Relaxed structures: Fddd TiSi2(010) on I4/mmm Nd2O2Te(102)

6 cells of TiSi2(010) on 2 of Nd2O2Te(102), with [30-1] along [010]; the film is strained by +4.1% and −3.1% in the plane and +0.1% along its normal. The learned potential PET-MAD placed the film on the substrate, for up to three pairs of terminations. DFT then relaxed up to 6 Å on each side of the interface, with the rest of the substrate held and the rest of the film rigid, and the same atoms of each slab alone.

The interface (44 Nd, 44 O, 72 Si, 22 Te and 36 Ti atoms), relaxed in r2SCAN+rVV10:
218
Lattice="8.0912 0 0 0 15.1958 0 0 0 44.8" pbc="T T F"
Nd 2.021 13.281 6.766
Nd 6.067 13.281 6.766
Te 0 10.634 7.215
Te 4.045 10.634 7.215
O 4.043 14.238 7.156
O 8.089 14.238 7.156
O 0.002 6.826 7.305
O 4.048 6.826 7.305
Nd 2.023 7.827 7.843
Nd 6.068 7.827 7.843
Nd 0 4.761 8.457
Nd 4.045 4.761 8.457
Te 2.018 2.063 8.967
Te 6.064 2.063 8.967
O 2.023 5.813 9.026
O 6.068 5.813 9.026
O 2.022 13.443 8.995
O 6.068 13.443 8.995
Nd 4.044 14.524 9.558
Nd 8.09 14.524 9.558
Nd 2.021 11.341 10.135
Nd 6.067 11.341 10.135
Te 4.045 8.583 10.715
Te 8.09 8.583 10.715
O 0 12.415 10.741
O 4.045 12.415 10.741
O 0.001 4.803 10.77
O 4.047 4.803 10.77
Nd 2.022 5.822 11.433
Nd 6.068 5.822 11.433
Nd 4.045 2.685 11.847
Nd 8.09 2.685 11.847
O 2.023 3.74 12.517
O 6.068 3.74 12.517
O 2.023 11.338 12.517
O 6.068 11.338 12.517
Te 2.023 15.137 12.517
Te 6.068 15.137 12.517
Nd 0 12.325 13.137
Nd 4.046 12.325 13.137
Nd 2.023 9.275 13.608
Nd 6.068 9.275 13.608
O 0 2.663 14.229
O 4.046 2.663 14.229
Te 0 6.462 14.229
Te 4.046 6.462 14.229
O 0 10.261 14.229
O 4.046 10.261 14.229
Nd 2.023 3.65 14.849
Nd 6.068 3.65 14.849
Nd 0 0.6 15.321
Nd 4.046 0.6 15.321
O 2.023 1.586 15.941
O 6.068 1.586 15.941
O 2.023 9.184 15.941
O 6.068 9.184 15.941
Te 2.023 12.983 15.941
Te 6.068 12.983 15.941
Nd 0 10.17 16.561
Nd 4.046 10.17 16.561
Nd 2.023 7.121 17.033
Nd 6.068 7.121 17.033
O 0 0.509 17.653
O 4.046 0.509 17.653
Te 0 4.308 17.653
Te 4.046 4.308 17.653
O 0 8.107 17.653
O 4.046 8.107 17.653
Nd 2.023 1.496 18.274
Nd 6.068 1.496 18.274
Nd 0 13.642 18.745
Nd 4.046 13.642 18.745
O 2.023 7.03 19.366
O 6.068 7.03 19.366
Te 2.023 10.829 19.366
Te 6.068 10.829 19.366
O 2.023 14.628 19.366
O 6.068 14.628 19.366
Nd 4.05 7.991 20.011
Nd 8.084 8.015 19.989
Nd 2.001 4.988 20.601
Nd 6.075 5.002 20.631
O 8.09 13.565 21.041
Te 0.085 2.245 21.142
O 4.032 13.588 21.069
O 4.026 5.948 21.216
O 0.006 5.989 21.181
Te 4.112 2.221 21.278
Nd 2.002 14.489 21.724
Nd 6.069 14.609 21.666
Nd 4.078 11.424 21.965
Nd 8.029 11.417 21.988
O 6.145 12.489 22.591
Te 6.056 8.678 22.697
O 1.898 12.363 22.722
Te 2.044 8.724 22.825
O 1.932 4.937 23.093
O 6.107 4.986 23.072
Nd 8.078 6.253 23.5
Nd 4.007 5.971 23.562
Nd 2.161 2.725 24.024
O 4.173 11.367 24.124
Te 7.874 0.28 24.398
Nd 6.104 3.093 24.432
Te 3.951 15.142 24.499
O 3.993 3.868 24.854
Nd 2.079 11.593 24.891
Nd 5.86 12.594 24.863
O 7.771 11.322 25.177
O 7.67 4.952 25.503
Si 0.506 3.783 26.473
Si 0.49 8.559 26.62
Si 2.827 1.414 26.733
Si 4.551 6.376 26.71
Si 0.859 13.739 26.767
Ti 3.756 3.845 26.873
Si 4.068 11.338 26.978
Ti 8.008 1.261 27.083
Ti 7.719 6.203 27.136
Ti 7.799 11.275 27.065
Ti 3.768 8.837 27.189
Ti 3.661 13.929 27.193
Si 5.83 2.526 27.636
Si 1.816 5.112 27.977
Si 1.808 10.142 27.994
Si 5.835 12.7 28.006
Si 5.861 7.725 28.094
Si 1.762 0.046 28.315
Si 5.855 0.022 28.283
Si 5.726 4.938 28.361
Si 1.748 7.518 28.387
Si 5.782 10.145 28.376
Si 1.779 12.483 28.544
Si 1.821 2.637 28.562
Ti 3.841 1.257 29.236
Ti 7.824 3.799 29.158
Ti 3.778 6.339 29.285
Ti 7.83 8.849 29.278
Ti 7.825 13.907 29.262
Ti 3.813 11.392 29.45
Si 7.837 1.278 29.881
Si 3.806 3.793 29.922
Si 7.825 6.298 29.91
Si 3.78 8.845 29.927
Si 7.825 11.366 29.945
Si 3.793 13.938 29.925
Si 5.825 2.536 30.536
Si 1.756 5.048 30.605
Si 5.819 7.586 30.632
Si 1.748 10.094 30.65
Si 5.83 12.674 30.615
Si 1.758 15.184 30.73
Ti 5.821 0.014 31.16
Ti 1.769 2.525 31.216
Ti 5.802 5.058 31.177
Ti 1.756 7.574 31.185
Ti 5.803 10.123 31.206
Ti 1.765 12.645 31.219
Si 3.788 1.26 32.06
Si 7.834 3.793 32.06
Si 3.788 6.326 32.06
Si 7.834 8.858 32.06
Si 3.788 11.391 32.06
Si 7.834 13.924 32.06
Si 7.834 1.262 32.589
Si 3.789 3.794 32.589
Si 7.834 6.327 32.589
Si 3.789 8.86 32.589
Si 7.834 11.392 32.589
Si 3.789 13.925 32.589
Ti 5.81 2.525 33.4
Ti 1.764 5.058 33.4
Ti 5.81 7.59 33.4
Ti 1.764 10.123 33.4
Ti 5.81 12.656 33.4
Ti 1.764 15.188 33.4
Si 1.769 2.521 33.974
Si 5.815 5.053 33.974
Si 1.769 7.586 33.974
Si 5.815 10.119 33.974
Si 1.769 12.651 33.974
Si 5.815 15.184 33.974
Si 3.796 1.256 34.687
Si 7.842 3.789 34.687
Si 3.796 6.322 34.687
Si 7.842 8.854 34.687
Si 3.796 11.387 34.687
Si 7.842 13.92 34.687
Ti 7.842 1.261 35.335
Ti 3.796 3.793 35.335
Ti 7.842 6.326 35.335
Ti 3.796 8.858 35.335
Ti 7.842 11.391 35.335
Ti 3.796 13.924 35.335
Si 5.822 2.501 36.169
Si 1.776 5.034 36.169
Si 5.822 7.566 36.169
Si 1.776 10.099 36.169
Si 5.822 12.632 36.169
Si 1.776 15.164 36.169
Si 5.834 0.089 36.454
Si 1.789 2.622 36.454
Si 5.834 5.154 36.454
Si 1.789 7.687 36.454
Si 5.834 10.219 36.454
Si 1.789 12.752 36.454
Ti 3.766 1.235 37.429
Ti 7.811 3.768 37.429
Ti 3.766 6.3 37.429
Ti 7.811 8.833 37.429
Ti 3.766 11.366 37.429
Ti 7.811 13.898 37.429
Si 0.695 1.184 37.962
Si 4.741 3.717 37.962
Si 0.695 6.249 37.962
Si 4.741 8.782 37.962
Si 0.695 11.314 37.962
Si 4.741 13.847 37.962

The strained slab of Fddd TiSi2(010) alone (72 Si and 36 Ti atoms), relaxed in r2SCAN+rVV10:
108
Lattice="8.0912 0 0 0 15.1958 0 0 0 25.6" pbc="T T F"
Si 3.882 1.118 7.191
Si 7.908 3.655 7.194
Si 3.864 6.188 7.19
Si 7.936 8.722 7.184
Si 4.02 11.24 7.182
Si 8.033 13.768 7.184
Ti 7.778 1.139 7.658
Ti 3.73 3.673 7.653
Ti 7.776 6.208 7.651
Ti 3.74 8.735 7.653
Ti 7.773 11.263 7.653
Ti 3.727 13.8 7.659
Si 5.777 2.454 8.448
Si 1.732 4.988 8.447
Si 1.738 10.055 8.428
Si 5.775 7.511 8.455
Si 5.795 12.612 8.452
Si 1.736 15.128 8.47
Si 1.69 2.446 8.723
Si 5.736 4.971 8.722
Si 1.691 7.506 8.721
Si 1.683 12.57 8.744
Si 5.731 15.113 8.727
Si 5.736 10.035 8.751
Ti 3.726 1.194 9.832
Ti 7.771 3.724 9.832
Ti 3.726 6.255 9.831
Ti 7.773 8.79 9.823
Ti 3.718 11.326 9.817
Ti 7.766 13.859 9.827
Si 7.779 1.189 10.378
Si 3.735 3.721 10.375
Si 7.782 6.254 10.374
Si 3.736 8.788 10.375
Si 7.788 11.32 10.376
Si 3.739 13.852 10.379
Si 5.752 2.456 11.089
Si 1.708 4.989 11.087
Si 5.755 7.522 11.088
Si 1.71 10.053 11.085
Si 5.757 12.586 11.087
Si 1.709 15.12 11.092
Ti 1.711 2.459 11.65
Ti 5.757 4.993 11.649
Ti 1.711 7.526 11.649
Ti 5.756 10.06 11.65
Ti 1.711 12.593 11.653
Ti 5.756 15.123 11.653
Si 3.735 1.199 12.539
Si 7.78 3.731 12.539
Si 3.735 6.264 12.539
Si 7.78 8.797 12.539
Si 3.735 11.329 12.539
Si 7.78 13.862 12.539
Si 7.78 1.2 13.068
Si 3.735 3.733 13.068
Si 7.78 6.266 13.068
Si 3.735 8.798 13.068
Si 7.78 11.331 13.068
Si 3.735 13.863 13.068
Ti 5.756 2.464 13.879
Ti 1.71 4.996 13.879
Ti 5.756 7.529 13.879
Ti 1.71 10.062 13.879
Ti 5.756 12.594 13.879
Ti 1.71 15.127 13.879
Si 1.715 2.459 14.453
Si 5.761 4.992 14.453
Si 1.715 7.525 14.453
Si 5.761 10.057 14.453
Si 1.715 12.59 14.453
Si 5.761 15.123 14.453
Si 3.743 1.195 15.166
Si 7.788 3.728 15.166
Si 3.743 6.26 15.166
Si 7.788 8.793 15.166
Si 3.743 11.325 15.166
Si 7.788 13.858 15.166
Ti 7.788 1.199 15.813
Ti 3.743 3.732 15.813
Ti 7.788 6.264 15.813
Ti 3.743 8.797 15.813
Ti 7.788 11.329 15.813
Ti 3.743 13.862 15.813
Si 5.768 2.439 16.648
Si 1.723 4.972 16.648
Si 5.768 7.505 16.648
Si 1.723 10.037 16.648
Si 5.768 12.57 16.648
Si 1.723 15.103 16.648
Si 5.781 0.027 16.932
Si 1.735 2.56 16.932
Si 5.781 5.093 16.932
Si 1.735 7.625 16.932
Si 5.781 10.158 16.932
Si 1.735 12.69 16.932
Ti 3.712 1.174 17.907
Ti 7.758 3.706 17.907
Ti 3.712 6.239 17.907
Ti 7.758 8.771 17.907
Ti 3.712 11.304 17.907
Ti 7.758 13.837 17.907
Si 0.642 1.122 18.44
Si 4.687 3.655 18.44
Si 0.642 6.188 18.44
Si 4.687 8.72 18.44
Si 0.642 11.253 18.44
Si 4.687 13.786 18.44
